Relaxed surfaces of Bi3SCl7 (P3m1)

Miller indices refer to the conventional cell with roughly a = 8.1 Å, c = 6.9 Å. A slab's termination, or an adsorbate's site, needn't be the most stable one. Unless it was free, the lattice is the bulk crystal's, which may come from another functional.

A (0001) slab (6 Bi, 14 Cl and 2 S atoms), relaxed in r2SCAN+D4 with the first 8 atoms held:
22
Lattice="8.0126 0 0 -4.0063 6.9391 0 0 0 23.679" pbc="T T F"
Cl 1.947 1.124 10.274
Cl 6.065 1.124 10.274
Cl 4.006 4.691 10.274
Cl 0 4.626 10.406
S 0 0 13.273
Cl -1.967 3.49 13.301
Cl 1.967 3.49 13.301
Cl 0 6.898 13.301
S 0 0 7.225
Cl -1.949 3.501 7.247
Cl 1.949 3.501 7.247
Cl 0 6.877 7.247
Bi 0 2.249 8.722
Bi -2.059 5.815 8.722
Bi 2.059 5.815 8.722
Bi 0 2.247 14.766
Bi -2.06 5.816 14.766
Bi 2.06 5.816 14.766
Cl 1.935 1.117 16.32
Cl 6.077 1.117 16.32
Cl 4.006 4.704 16.32
Cl 0 4.626 16.479
